Relaxed structures from a DFT study of an adlayer of CO on Si-terminated C54-TiSi2(111)

They can include metastable forms and reference structures, such as a clean host or a free molecule. Learned potentials proposed many of the starting structures, and made any amorphous part.

A slab (C12O12Si48Ti24), relaxed in rev-vdW-DF2 with the first 30 atoms held:
96
Lattice="11.8869 0 0 -3.2621 11.4608 0 0 0 25" pbc="T T F"
Si 0.07 2.651 6
Si 6.014 2.651 6
Si 2.945 6.471 6
Si 8.889 6.471 6
Si -0.123 10.292 6
Si 5.82 10.292 6
Si 3.042 1.896 6.934
Si 8.986 1.896 6.934
Si -0.026 5.716 6.934
Si 5.917 5.716 6.934
Si 2.849 9.536 6.934
Si 8.792 9.536 6.934
Ti 5.072 0.384 7.256
Ti 11.016 0.384 7.256
Ti 2.004 4.204 7.256
Ti 7.947 4.204 7.256
Ti -1.065 8.024 7.256
Ti 4.879 8.024 7.256
Ti -0.968 3.448 8.19
Ti 4.975 3.448 8.19
Ti 1.907 7.269 8.19
Ti 7.85 7.269 8.19
Ti -1.162 11.089 8.19
Ti 4.782 11.089 8.19
Si 1.062 1.936 8.512
Si 7.005 1.936 8.512
Si 3.937 5.757 8.512
Si 9.88 5.757 8.512
Si 0.868 9.577 8.512
Si 6.812 9.577 8.512
Si 3.966 1.24 9.437
Si 9.95 1.241 9.409
Si 0.888 5.037 9.419
Si 6.832 5.054 9.42
Si -2.191 8.881 9.431
Si 3.736 8.88 9.438
Si 2.886 3.481 9.719
Si 8.853 3.473 9.733
Si -0.182 7.3 9.713
Si 5.773 7.315 9.727
Si 2.714 11.139 9.739
Si 8.673 11.145 9.691
Si 2.854 6.551 10.5
Si 8.773 6.579 10.523
Si -0.222 10.349 10.483
Si 5.714 10.307 10.499
Si 5.921 2.72 10.595
Si -0.021 2.679 10.702
Ti 7.98 1.152 11.032
Ti -1.115 5.004 11.055
Ti 1.994 1.177 11.164
Ti 4.88 5.013 11.216
Ti 1.799 8.835 11.338
Ti 7.735 8.853 11.292
Ti 10.852 0.417 11.864
Ti 4.938 0.47 12.001
Ti 7.779 4.131 11.985
Ti 1.888 4.244 11.992
Ti -1.223 8.043 11.957
Ti 4.779 8.069 11.983
Si 3.921 2.729 12.088
Si 0.709 6.508 12.105
Si 6.798 6.544 12.112
Si -2.324 10.429 12.098
Si 3.649 10.448 12.127
Si 9.886 2.719 12.233
Si 9.186 6.136 12.835
Si 3.078 6.391 12.826
Si -0.055 10.236 12.804
Si 5.89 10.344 12.841
Si 6.66 2.079 13.065
C 1.846 1.295 13.244
C 5.214 4.788 13.246
Si -0.243 3.916 13.264
C 8.02 8.796 13.366
C 2.058 8.851 13.415
C 10.914 0.565 13.939
C 8.279 3.833 13.949
C -0.798 7.631 13.937
C 2.361 4.011 13.991
C 5.157 7.74 13.997
C 4.712 0.45 14.058
O 1.809 1.278 14.407
O 5.302 4.745 14.414
C 7.443 1.176 14.501
O 8.126 8.817 14.528
O 2.149 8.894 14.579
C -0.496 4.473 15.004
O 10.942 0.646 15.092
O 8.551 3.767 15.085
O 2.62 3.917 15.117
O -0.546 7.47 15.059
O 5.353 7.615 15.129
O 4.581 0.455 15.211
O 7.733 0.685 15.503
O -0.532 4.56 16.152

A slab (C12O12Si48Ti24), relaxed in rev-vdW-DF2 with the first 30 atoms held:
96
Lattice="11.8869 0 0 -3.2621 11.4608 0 0 0 25" pbc="T T F"
Si 0.07 2.651 6
Si 6.014 2.651 6
Si 2.945 6.471 6
Si 8.889 6.471 6
Si -0.123 10.292 6
Si 5.82 10.292 6
Si 3.042 1.896 6.934
Si 8.986 1.896 6.934
Si -0.026 5.716 6.934
Si 5.917 5.716 6.934
Si 2.849 9.536 6.934
Si 8.792 9.536 6.934
Ti 5.072 0.384 7.256
Ti 11.016 0.384 7.256
Ti 2.004 4.204 7.256
Ti 7.947 4.204 7.256
Ti -1.065 8.024 7.256
Ti 4.879 8.024 7.256
Ti -0.968 3.448 8.19
Ti 4.975 3.448 8.19
Ti 1.907 7.269 8.19
Ti 7.85 7.269 8.19
Ti -1.162 11.089 8.19
Ti 4.782 11.089 8.19
Si 1.062 1.936 8.512
Si 7.005 1.936 8.512
Si 3.937 5.757 8.512
Si 9.88 5.757 8.512
Si 0.868 9.577 8.512
Si 6.812 9.577 8.512
Si 3.967 1.24 9.436
Si 9.951 1.241 9.41
Si 0.889 5.037 9.419
Si 6.832 5.055 9.42
Si -2.191 8.882 9.432
Si 3.736 8.88 9.439
Si 2.886 3.481 9.719
Si 8.853 3.473 9.733
Si -0.181 7.299 9.714
Si 5.772 7.315 9.727
Si 2.714 11.139 9.739
Si 8.673 11.145 9.691
Si 2.852 6.55 10.5
Si 8.773 6.58 10.523
Si -0.223 10.348 10.482
Si 5.713 10.308 10.498
Si 5.922 2.721 10.594
Si -0.021 2.68 10.704
Ti 7.98 1.153 11.034
Ti -1.115 5.005 11.055
Ti 1.996 1.178 11.165
Ti 4.88 5.014 11.216
Ti 1.797 8.835 11.338
Ti 7.734 8.854 11.291
Ti 10.851 0.419 11.865
Ti 4.941 0.471 12.001
Ti 7.78 4.133 11.984
Ti 1.889 4.245 11.992
Ti -1.224 8.046 11.956
Ti 4.778 8.07 11.983
Si 3.923 2.73 12.089
Si 0.706 6.508 12.11
Si 6.798 6.546 12.112
Si -2.325 10.431 12.1
Si 3.649 10.447 12.129
Si 9.887 2.721 12.234
Si 9.187 6.138 12.835
Si 3.078 6.391 12.825
Si -0.056 10.241 12.801
Si 5.89 10.346 12.841
Si 6.658 2.085 13.065
C 1.855 1.296 13.246
C 5.213 4.791 13.246
Si -0.243 3.921 13.266
C 2.051 8.844 13.415
C 8.015 8.797 13.365
C 10.92 0.567 13.939
C 8.279 3.842 13.95
C -0.818 7.658 13.945
C 2.359 4.014 13.992
C 5.153 7.741 13.998
C 4.728 0.429 14.059
O 1.822 1.278 14.409
O 5.301 4.748 14.414
C 7.45 1.189 14.502
O 8.117 8.817 14.528
O 2.139 8.884 14.579
C -0.5 4.514 14.994
O 10.951 0.649 15.091
O 8.551 3.78 15.086
O 2.618 3.922 15.118
O -0.581 7.517 15.073
O 5.347 7.617 15.131
O 4.606 0.423 15.214
O 7.749 0.705 15.504
O -0.539 4.627 16.139

A slab (C12O12Si48Ti24), relaxed in rev-vdW-DF2 with the first 30 atoms held:
96
Lattice="11.8869 0 0 -3.2621 11.4608 0 0 0 25" pbc="T T F"
Si 0.07 2.651 6
Si 6.014 2.651 6
Si 2.945 6.471 6
Si 8.889 6.471 6
Si -0.123 10.292 6
Si 5.82 10.292 6
Si 3.042 1.896 6.934
Si 8.986 1.896 6.934
Si -0.026 5.716 6.934
Si 5.917 5.716 6.934
Si 2.849 9.536 6.934
Si 8.792 9.536 6.934
Ti 5.072 0.384 7.256
Ti 11.016 0.384 7.256
Ti 2.004 4.204 7.256
Ti 7.947 4.204 7.256
Ti -1.065 8.024 7.256
Ti 4.879 8.024 7.256
Ti -0.968 3.448 8.19
Ti 4.975 3.448 8.19
Ti 1.907 7.269 8.19
Ti 7.85 7.269 8.19
Ti -1.162 11.089 8.19
Ti 4.782 11.089 8.19
Si 1.062 1.936 8.512
Si 7.005 1.936 8.512
Si 3.937 5.757 8.512
Si 9.88 5.757 8.512
Si 0.868 9.577 8.512
Si 6.812 9.577 8.512
Si 3.935 1.262 9.428
Si 9.879 1.262 9.428
Si 0.867 5.082 9.428
Si 6.81 5.082 9.428
Si -2.202 8.902 9.428
Si 3.742 8.902 9.428
Si 2.891 3.522 9.725
Si 8.835 3.522 9.725
Si -0.177 7.342 9.725
Si 5.766 7.342 9.725
Si 2.698 11.162 9.725
Si 8.641 11.162 9.725
Si -0.035 2.729 10.498
Si 5.908 2.729 10.498
Si 2.839 6.549 10.498
Si 8.783 6.549 10.498
Si -0.229 10.369 10.498
Si 5.714 10.369 10.498
Ti 1.987 1.213 11.294
Ti 7.93 1.213 11.293
Ti -1.082 5.033 11.293
Ti 4.862 5.033 11.293
Ti 1.793 8.853 11.293
Ti 7.737 8.853 11.293
Ti 4.932 0.454 11.965
Ti 10.875 0.454 11.965
Ti 1.863 4.274 11.965
Ti 7.807 4.274 11.965
Ti -1.205 8.095 11.965
Ti 4.738 8.095 11.965
Si 3.825 2.773 12.114
Si 9.768 2.773 12.114
Si 0.756 6.594 12.113
Si 6.7 6.593 12.114
Si -2.312 10.414 12.113
Si 3.631 10.414 12.113
Si 0.179 2.608 12.834
Si 6.122 2.608 12.834
Si 3.054 6.429 12.833
Si 8.997 6.429 12.834
Si -0.015 10.249 12.834
Si 5.929 10.249 12.834
C 2.204 1.161 13.368
C 8.148 1.16 13.367
C -0.864 4.98 13.367
C 5.079 4.981 13.367
C 2.011 8.8 13.367
C 7.954 8.801 13.368
C 5.235 0.226 14.002
C 11.178 0.227 14.002
C 2.166 4.047 14.002
C 8.11 4.046 14.002
C -0.902 7.867 14.002
C 5.041 7.867 14.002
O 2.268 1.169 14.537
O 8.211 1.167 14.537
O -0.801 4.987 14.537
O 5.143 4.988 14.537
O 2.074 8.808 14.537
O 8.018 8.809 14.537
O 5.391 0.161 15.146
O 11.334 0.162 15.146
O 2.321 3.983 15.146
O 8.266 3.981 15.145
O -0.746 7.802 15.145
O 5.196 7.803 15.146

A slab (C12O12Si48Ti24), relaxed in rev-vdW-DF2 with the first 30 atoms held:
96
Lattice="11.8869 0 0 -3.2621 11.4608 0 0 0 25" pbc="T T F"
Si 0.07 2.651 6
Si 6.014 2.651 6
Si 2.945 6.471 6
Si 8.889 6.471 6
Si -0.123 10.292 6
Si 5.82 10.292 6
Si 3.042 1.896 6.934
Si 8.986 1.896 6.934
Si -0.026 5.716 6.934
Si 5.917 5.716 6.934
Si 2.849 9.536 6.934
Si 8.792 9.536 6.934
Ti 5.072 0.384 7.256
Ti 11.016 0.384 7.256
Ti 2.004 4.204 7.256
Ti 7.947 4.204 7.256
Ti -1.065 8.024 7.256
Ti 4.879 8.024 7.256
Ti -0.968 3.448 8.19
Ti 4.975 3.448 8.19
Ti 1.907 7.269 8.19
Ti 7.85 7.269 8.19
Ti -1.162 11.089 8.19
Ti 4.782 11.089 8.19
Si 1.062 1.936 8.512
Si 7.005 1.936 8.512
Si 3.937 5.757 8.512
Si 9.88 5.757 8.512
Si 0.868 9.577 8.512
Si 6.812 9.577 8.512
Si 3.949 1.256 9.418
Si 9.868 1.267 9.423
Si 0.871 5.067 9.398
Si 6.802 5.084 9.417
Si -2.196 8.899 9.426
Si 3.74 8.903 9.437
Si 2.878 3.501 9.717
Si 8.827 3.529 9.699
Si -0.185 7.324 9.722
Si 5.765 7.341 9.725
Si 2.707 11.168 9.734
Si 8.641 11.164 9.748
Si 5.92 2.732 10.504
Si 2.851 6.545 10.489
Si 8.762 6.551 10.482
Si -0.206 10.353 10.51
Si 5.72 10.37 10.495
Si -0.017 2.686 10.563
Ti -1.083 4.987 11.099
Ti 2.029 1.183 11.235
Ti 7.946 1.214 11.316
Ti 4.873 5.037 11.294
Ti 1.788 8.814 11.327
Ti 7.754 8.853 11.294
Ti 7.77 4.28 11.943
Ti 4.932 0.433 11.977
Ti 10.924 0.537 12.012
Ti 1.84 4.246 11.976
Ti -1.203 8.053 11.989
Ti 4.743 8.092 11.972
Si 3.823 2.757 12.097
Si 9.772 2.836 12.07
Si 0.704 6.506 12.105
Si 6.733 6.611 12.122
Si -2.301 10.424 12.121
Si 3.642 10.402 12.123
Si 6.113 2.592 12.846
Si 9.087 6.298 12.787
Si 3.027 6.414 12.811
Si 5.968 10.289 12.82
Si -0.015 10.218 12.854
Si -0.073 3.067 13.1
C 2.165 1.188 13.322
C 8.193 1.172 13.383
C 5.133 5.01 13.363
C 1.998 8.739 13.404
C 7.979 8.734 13.361
C -0.801 7.459 13.931
C 5.275 0.185 14.004
C 11.254 0.197 14.028
C 2.304 4.033 13.973
C 8.15 4.06 13.962
C 5.02 7.894 14.019
O 2.215 1.193 14.491
O 5.212 5.033 14.531
O 8.052 8.712 14.529
O 8.267 1.197 14.552
O 2.051 8.75 14.573
C -0.505 3.25 14.915
O -0.56 7.166 15.031
O 5.45 0.11 15.145
O 2.541 3.958 15.106
O 8.341 4.008 15.104
O 11.411 0.061 15.167
O 5.16 7.844 15.164
O -0.695 3.218 16.046

A slab (C15O15Si48Ti24), relaxed in rev-vdW-DF2 with the first 30 atoms held:
102
Lattice="11.8869 0 0 -3.2621 11.4608 0 0 0 25" pbc="T T F"
Si 0.07 2.651 6
Si 6.014 2.651 6
Si 2.945 6.471 6
Si 8.889 6.471 6
Si -0.123 10.292 6
Si 5.82 10.292 6
Si 3.042 1.896 6.934
Si 8.986 1.896 6.934
Si -0.026 5.716 6.934
Si 5.917 5.716 6.934
Si 2.849 9.536 6.934
Si 8.792 9.536 6.934
Ti 5.072 0.384 7.256
Ti 11.016 0.384 7.256
Ti 2.004 4.204 7.256
Ti 7.947 4.204 7.256
Ti -1.065 8.024 7.256
Ti 4.879 8.024 7.256
Ti -0.968 3.448 8.19
Ti 4.975 3.448 8.19
Ti 1.907 7.269 8.19
Ti 7.85 7.269 8.19
Ti -1.162 11.089 8.19
Ti 4.782 11.089 8.19
Si 1.062 1.936 8.512
Si 7.005 1.936 8.512
Si 3.937 5.757 8.512
Si 9.88 5.757 8.512
Si 0.868 9.577 8.512
Si 6.812 9.577 8.512
Si 3.966 1.239 9.407
Si 9.877 1.249 9.436
Si 6.839 5.063 9.405
Si -2.198 8.891 9.432
Si 3.756 8.872 9.412
Si 0.91 5.059 9.452
Si 2.925 3.503 9.687
Si 8.848 3.524 9.733
Si -0.139 7.312 9.737
Si 5.736 7.305 9.701
Si 2.71 11.141 9.717
Si 8.672 11.156 9.755
Si -0.014 2.736 10.486
Si 5.914 2.729 10.531
Si 8.809 6.569 10.483
Si -0.217 10.381 10.556
Si 5.76 10.379 10.555
Si 2.838 6.498 10.69
Ti 4.871 5.009 11.083
Ti 1.785 8.832 11.117
Ti 2.036 1.231 11.203
Ti 7.933 1.222 11.33
Ti -1.074 5.014 11.266
Ti 7.794 8.847 11.421
Ti 1.894 4.206 11.891
Ti -1.157 8.036 11.949
Ti 4.968 0.334 11.982
Ti 10.917 0.377 12.007
Ti 7.764 4.195 11.986
Ti 4.77 8.088 11.998
Si 3.971 2.767 12.094
Si 9.826 2.751 12.065
Si 6.685 6.519 12.066
Si 3.738 10.364 12.08
Si -2.084 10.416 12.172
Si 0.908 6.544 12.252
Si 0.297 2.498 12.806
Si 8.982 6.392 12.803
Si 6.167 2.39 13.014
Si 0.319 9.862 13.049
Si 6.044 10.08 13.037
C 2.425 1.182 13.235
C 4.807 4.979 13.165
C -0.943 4.796 13.34
Si 2.669 7.697 13.303
C 8.379 1.184 13.363
C 8.211 8.78 13.456
C 2.427 11.211 13.783
C -0.822 7.554 13.906
C 5.306 7.627 13.905
C 11.429 0.218 13.992
C 8.028 4.101 14.034
C 2.042 4.244 13.971
O 4.8 4.942 14.333
O 2.544 1.219 14.409
O 8.53 1.264 14.533
O -0.93 4.724 14.507
O 8.383 8.793 14.621
O 2.82 10.866 14.85
C 5.875 2.259 14.902
C 0.178 9.981 14.923
O -0.668 7.362 15.048
O 5.622 7.396 15.008
C 5.95 10.068 15.019
O 11.682 0.178 15.126
O 2.105 4.271 15.122
C 2.389 8.047 15.088
O 8.157 4.096 15.185
O 5.446 2.341 15.959
O -0.006 10.235 16.025
O 5.676 10.321 16.094
O 2.311 8.003 16.239

A slab (C15O15Si48Ti24), relaxed in rev-vdW-DF2 with the first 30 atoms held:
102
Lattice="11.8869 0 0 -3.2621 11.4608 0 0 0 25" pbc="T T F"
Si 0.07 2.651 6
Si 6.014 2.651 6
Si 2.945 6.471 6
Si 8.889 6.471 6
Si -0.123 10.292 6
Si 5.82 10.292 6
Si 3.042 1.896 6.934
Si 8.986 1.896 6.934
Si -0.026 5.716 6.934
Si 5.917 5.716 6.934
Si 2.849 9.536 6.934
Si 8.792 9.536 6.934
Ti 5.072 0.384 7.256
Ti 11.016 0.384 7.256
Ti 2.004 4.204 7.256
Ti 7.947 4.204 7.256
Ti -1.065 8.024 7.256
Ti 4.879 8.024 7.256
Ti -0.968 3.448 8.19
Ti 4.975 3.448 8.19
Ti 1.907 7.269 8.19
Ti 7.85 7.269 8.19
Ti -1.162 11.089 8.19
Ti 4.782 11.089 8.19
Si 1.062 1.936 8.512
Si 7.005 1.936 8.512
Si 3.937 5.757 8.512
Si 9.88 5.757 8.512
Si 0.868 9.577 8.512
Si 6.812 9.577 8.512
Si 3.975 1.232 9.402
Si 9.895 1.217 9.42
Si 6.847 5.061 9.4
Si -2.169 8.868 9.399
Si 3.762 8.852 9.425
Si 0.894 5.049 9.459
Si 2.938 3.503 9.703
Si 8.848 3.49 9.725
Si -0.137 7.305 9.743
Si 5.777 7.323 9.694
Si 2.728 11.118 9.728
Si 8.64 11.121 9.715
Si -0.013 2.723 10.501
Si 5.918 2.743 10.544
Si 8.805 6.536 10.528
Si -0.214 10.38 10.539
Si 2.843 6.476 10.68
Si 5.751 10.302 10.684
Ti 7.899 1.162 11.108
Ti 4.923 5.047 11.129
Ti 1.776 8.809 11.114
Ti 2.059 1.223 11.196
Ti 7.813 8.836 11.152
Ti -1.09 4.974 11.36
Ti 1.919 4.198 11.912
Ti 4.743 8.034 11.944
Ti 4.924 0.323 11.96
Ti 10.952 0.408 12.017
Ti 7.811 4.14 11.989
Ti -1.218 7.966 11.959
Si 9.791 2.656 12.08
Si 4.052 2.796 12.134
Si 6.824 6.568 12.076
Si -2.103 10.365 12.118
Si 0.872 6.534 12.227
Si 3.74 10.361 12.173
Si 0.352 2.466 12.814
Si 6.337 2.227 13.031
Si 9.023 6.231 12.998
Si 0.266 9.825 13.026
C 2.473 1.166 13.219
C 5.042 5.089 13.202
C 7.914 8.896 13.231
Si 5.58 11.397 13.243
Si 2.664 7.606 13.272
C -0.791 4.705 13.413
C 8.4 3.505 13.825
C 2.263 11.175 13.783
C -0.834 7.518 13.894
C 11.477 0.209 14.005
C 2.232 4.197 13.977
C 5.178 8.03 13.977
O 2.589 1.194 14.395
O 5.112 5.092 14.372
O 7.978 8.899 14.399
O -0.709 4.644 14.582
C 6.049 2.268 14.895
O 8.719 3.164 14.911
C 8.69 6.107 14.91
C 0.038 9.947 14.898
O 2.575 10.865 14.888
C 8.553 0.32 15.038
O -0.659 7.311 15.038
C 2.305 7.994 15.049
O 11.754 0.134 15.13
O 2.375 4.196 15.121
O 5.417 8.018 15.11
O 8.179 6.163 15.93
O 5.743 2.385 15.993
O -0.22 10.143 15.996
O 8.507 0.282 16.188
O 2.217 7.942 16.198

A slab (C15O15Si48Ti24), relaxed in rev-vdW-DF2 with the first 30 atoms held:
102
Lattice="11.8869 0 0 -3.2621 11.4608 0 0 0 25" pbc="T T F"
Si 0.07 2.651 6
Si 6.014 2.651 6
Si 2.945 6.471 6
Si 8.889 6.471 6
Si -0.123 10.292 6
Si 5.82 10.292 6
Si 3.042 1.896 6.934
Si 8.986 1.896 6.934
Si -0.026 5.716 6.934
Si 5.917 5.716 6.934
Si 2.849 9.536 6.934
Si 8.792 9.536 6.934
Ti 5.072 0.384 7.256
Ti 11.016 0.384 7.256
Ti 2.004 4.204 7.256
Ti 7.947 4.204 7.256
Ti -1.065 8.024 7.256
Ti 4.879 8.024 7.256
Ti -0.968 3.448 8.19
Ti 4.975 3.448 8.19
Ti 1.907 7.269 8.19
Ti 7.85 7.269 8.19
Ti -1.162 11.089 8.19
Ti 4.782 11.089 8.19
Si 1.062 1.936 8.512
Si 7.005 1.936 8.512
Si 3.937 5.757 8.512
Si 9.88 5.757 8.512
Si 0.868 9.577 8.512
Si 6.812 9.577 8.512
Si 3.959 1.234 9.397
Si 9.899 1.239 9.396
Si 0.925 5.047 9.441
Si 6.86 5.042 9.421
Si -2.178 8.848 9.418
Si 3.776 8.837 9.404
Si 2.939 3.498 9.696
Si 8.848 3.506 9.678
Si -0.164 7.277 9.74
Si 5.789 7.289 9.723
Si 2.712 11.119 9.699
Si 8.641 11.129 9.747
Si 0.016 2.745 10.498
Si 5.876 2.72 10.516
Si -0.185 10.385 10.58
Si 5.767 10.394 10.587
Si 2.849 6.481 10.691
Si 8.813 6.47 10.71
Ti 7.886 1.202 11.028
Ti 4.885 5.012 11.093
Ti 1.802 8.806 11.068
Ti 7.741 8.819 11.099
Ti 2.042 1.217 11.201
Ti -1.04 4.975 11.198
Ti 7.725 4.104 11.896
Ti 1.91 4.187 11.904
Ti 5.049 0.315 11.998
Si 9.78 2.731 12.017
Ti 4.761 8.033 11.971
Ti -1.179 8.056 11.995
Si 3.803 10.341 12.02
Si 4.029 2.754 12.115
Si -2.147 10.373 12.051
Ti 10.826 0.377 12.187
Si 0.904 6.508 12.229
Si 6.845 6.499 12.206
Si 0.292 2.507 12.831
Si 6.267 2.317 13.035
Si 0.449 9.778 13.045
Si 6.311 9.742 13.063
C 2.498 1.155 13.221
C 4.828 4.938 13.176
C -1.133 4.918 13.294
Si 8.571 7.725 13.29
Si 2.617 7.768 13.276
C 9.48 0.861 13.655
C 2.629 11.209 13.762
C 7.901 4.359 13.937
C -0.794 7.618 13.939
C 5.118 7.58 13.914
C 8.558 11.328 13.905
C 2 4.295 13.988
O 4.809 4.875 14.344
O 2.643 1.194 14.391
O -1.148 4.84 14.454
O 8.887 1.168 14.618
O 3.055 10.854 14.813
C 6.005 2.252 14.908
C 0.424 9.948 14.914
O 5.353 7.371 15.046
C 6.365 9.81 14.95
O -2.905 11.083 14.966
O 2.028 4.364 15.139
O 7.965 4.498 15.084
O -0.558 7.402 15.069
C 2.402 7.996 15.088
C 8.356 7.966 15.099
O 5.75 2.291 16.021
O 0.267 10.276 16.003
O 6.233 10.105 16.051
O 8.363 7.844 16.248
O 2.392 7.895 16.237

A slab (C15O15Si48Ti24), relaxed in rev-vdW-DF2 with the first 30 atoms held:
102
Lattice="11.8869 0 0 -3.2621 11.4608 0 0 0 25" pbc="T T F"
Si 0.07 2.651 6
Si 6.014 2.651 6
Si 2.945 6.471 6
Si 8.889 6.471 6
Si -0.123 10.292 6
Si 5.82 10.292 6
Si 3.042 1.896 6.934
Si 8.986 1.896 6.934
Si -0.026 5.716 6.934
Si 5.917 5.716 6.934
Si 2.849 9.536 6.934
Si 8.792 9.536 6.934
Ti 5.072 0.384 7.256
Ti 11.016 0.384 7.256
Ti 2.004 4.204 7.256
Ti 7.947 4.204 7.256
Ti -1.065 8.024 7.256
Ti 4.879 8.024 7.256
Ti -0.968 3.448 8.19
Ti 4.975 3.448 8.19
Ti 1.907 7.269 8.19
Ti 7.85 7.269 8.19
Ti -1.162 11.089 8.19
Ti 4.782 11.089 8.19
Si 1.062 1.936 8.512
Si 7.005 1.936 8.512
Si 3.937 5.757 8.512
Si 9.88 5.757 8.512
Si 0.868 9.577 8.512
Si 6.812 9.577 8.512
Si 3.96 1.234 9.397
Si 9.899 1.238 9.396
Si 0.925 5.047 9.441
Si 6.86 5.042 9.42
Si -2.177 8.848 9.418
Si 3.776 8.837 9.404
Si 2.938 3.498 9.696
Si 8.85 3.506 9.68
Si -0.164 7.277 9.74
Si 5.789 7.289 9.723
Si 2.712 11.118 9.698
Si 8.641 11.129 9.746
Si 0.015 2.744 10.498
Si 5.876 2.719 10.516
Si -0.185 10.386 10.579
Si 5.767 10.392 10.589
Si 2.849 6.481 10.691
Si 8.813 6.468 10.709
Ti 7.887 1.201 11.029
Ti 4.886 5.013 11.092
Ti 1.8 8.806 11.067
Ti 7.743 8.817 11.099
Ti 2.043 1.218 11.201
Ti -1.04 4.974 11.198
Ti 7.726 4.101 11.897
Ti 1.909 4.187 11.904
Ti 5.048 0.316 11.996
Si 9.78 2.729 12.021
Ti 4.762 8.034 11.973
Ti -1.179 8.055 11.994
Si 3.8 10.34 12.02
Si 4.028 2.756 12.114
Si -2.146 10.372 12.051
Ti 10.826 0.374 12.186
Si 0.904 6.508 12.229
Si 6.845 6.497 12.205
Si 0.29 2.507 12.831
Si 6.263 2.318 13.036
Si 0.445 9.78 13.043
Si 6.319 9.734 13.066
C 2.502 1.161 13.22
C 4.832 4.941 13.175
C -1.133 4.919 13.294
Si 8.572 7.722 13.288
Si 2.615 7.771 13.276
C 9.467 0.84 13.647
C 2.625 11.21 13.762
C 7.904 4.343 13.939
C -0.791 7.617 13.938
C 5.11 7.585 13.918
C 8.563 11.338 13.906
C 2.004 4.3 13.987
O 4.814 4.879 14.343
O 2.65 1.202 14.39
O -1.149 4.842 14.454
O 8.867 1.141 14.608
O 3.047 10.854 14.814
C 5.976 2.253 14.905
C 0.412 9.954 14.912
C 6.399 9.794 14.952
O -2.896 11.098 14.966
O 2.035 4.37 15.138
O 7.968 4.476 15.087
O -0.555 7.402 15.067
O 5.341 7.376 15.051
C 8.356 7.929 15.101
C 2.395 8.005 15.087
O 5.698 2.285 16.014
O 0.251 10.281 15.999
O 6.281 10.088 16.055
O 8.359 7.786 16.247
O 2.38 7.907 16.236

A slab (C18O18Si48Ti24), relaxed in rev-vdW-DF2 with the first 30 atoms held:
108
Lattice="11.8869 0 0 -3.2621 11.4608 0 0 0 25" pbc="T T F"
Si 0.07 2.651 6
Si 6.014 2.651 6
Si 2.945 6.471 6
Si 8.889 6.471 6
Si -0.123 10.292 6
Si 5.82 10.292 6
Si 3.042 1.896 6.934
Si 8.986 1.896 6.934
Si -0.026 5.716 6.934
Si 5.917 5.716 6.934
Si 2.849 9.536 6.934
Si 8.792 9.536 6.934
Ti 5.072 0.384 7.256
Ti 11.016 0.384 7.256
Ti 2.004 4.204 7.256
Ti 7.947 4.204 7.256
Ti -1.065 8.024 7.256
Ti 4.879 8.024 7.256
Ti -0.968 3.448 8.19
Ti 4.975 3.448 8.19
Ti 1.907 7.269 8.19
Ti 7.85 7.269 8.19
Ti -1.162 11.089 8.19
Ti 4.782 11.089 8.19
Si 1.062 1.936 8.512
Si 7.005 1.936 8.512
Si 3.937 5.757 8.512
Si 9.88 5.757 8.512
Si 0.868 9.577 8.512
Si 6.812 9.577 8.512
Si 3.966 1.226 9.432
Si 9.897 1.241 9.405
Si 6.847 5.038 9.399
Si -2.126 8.865 9.392
Si 3.765 8.856 9.412
Si 0.887 5.05 9.456
Si 2.928 3.501 9.708
Si 8.868 3.497 9.748
Si -0.139 7.317 9.742
Si 5.748 7.285 9.681
Si 2.706 11.118 9.719
Si 8.652 11.136 9.702
Si -0.04 2.729 10.542
Si 5.922 2.732 10.524
Si 8.796 6.471 10.497
Si 5.769 10.351 10.62
Si 2.868 6.478 10.695
Si -0.291 10.315 10.694
Ti 7.796 8.77 10.969
Ti 4.919 5.03 11.111
Ti 1.781 8.824 11.099
Ti 7.96 1.188 11.218
Ti 2.047 1.213 11.28
Ti -1.083 5.03 11.282
Ti 1.83 4.149 11.914
Ti 4.98 0.326 11.989
Ti 10.858 0.343 11.963
Ti 7.83 4.186 11.998
Si 6.856 6.621 12.042
Ti -1.248 7.952 11.99
Ti 4.814 8.098 11.959
Si 3.76 10.349 12.025
Si 4.007 2.816 12.104
Si 9.915 2.743 12.151
Si 0.923 6.529 12.209
Si -2.252 10.393 12.218
C 8.299 7.98 12.893
Si 0.404 2.236 12.99
Si 6.238 2.358 12.992
Si 9.064 6.211 13.079
C 8.454 0.924 13.204
C 5.009 4.982 13.189
Si 2.713 7.732 13.231
Si 0.574 9.788 13.248
C 2.65 1.165 13.254
C -0.729 4.663 13.308
Si 6.575 9.636 13.265
C 2.57 11.204 13.71
C -0.532 7.49 13.842
C 8.252 3.773 13.941
C 2.2 4.366 13.928
C 5.24 7.665 13.883
C -1.347 9.991 13.861
C 7.913 11.407 13.893
O 7.821 8.659 14.002
O 8.553 0.886 14.385
O 2.901 1.22 14.419
O 5.052 4.93 14.357
O -0.742 4.665 14.492
O 3.039 10.851 14.756
C 5.987 2.21 14.901
C 0.517 2.182 14.961
C 8.966 6.342 15.022
O -0.229 7.287 14.966
O 5.488 7.426 15.01
O -1.708 9.833 15.004
O 8.457 3.575 15.08
O 2.374 4.482 15.066
C 2.593 7.694 15.068
O 8.039 11.356 15.07
C 0.934 9.716 15.201
C 5.951 10.008 15.342
O 5.557 2.264 15.957
O 0.445 2.54 16.038
O 8.777 6.505 16.127
O 2.688 7.389 16.178
O 0.8 9.891 16.32
O 5.449 10.124 16.349
